Relaxed surfaces of PtTe2 (P-3m1)

Miller indices refer to the conventional cell with roughly a = 4.0 Å, c = 5.2 Å. A slab's termination, or an adsorbate's site, needn't be the most stable one. Unless it was free, the lattice is the bulk crystal's, which may come from another functional.

A (0001) slab with CH3 added as an adsorbate (CH3Pt6Te12), relaxed in r2SCAN with the first 9 atoms held:
22
Lattice="0 6.9995 0 -6.0618 3.4998 0 0 0 22.2822" pbc="T T F"
Te -2.021 1.167 5.75
Te -4.041 4.666 5.75
Te 0 4.666 5.75
Pt 0 0 7.138
Pt -2.021 3.5 7.138
Pt -4.041 7 7.138
Te -4.041 2.333 8.487
Te 0 2.333 8.487
Te -2.021 5.833 8.487
Te -2.003 1.174 11.387
Te 0 4.65 11.381
Te -4.059 4.674 11.387
Pt -2.055 3.524 12.77
Pt -4.007 7.024 12.77
Pt 0 6.957 12.777
Te 0 2.346 14.085
Te -4.038 2.334 14.157
Te -2.024 5.834 14.157
C 0 2.427 16.28
H -0.898 2.959 16.584
H -5.164 6.459 16.584
H 0 1.407 16.653
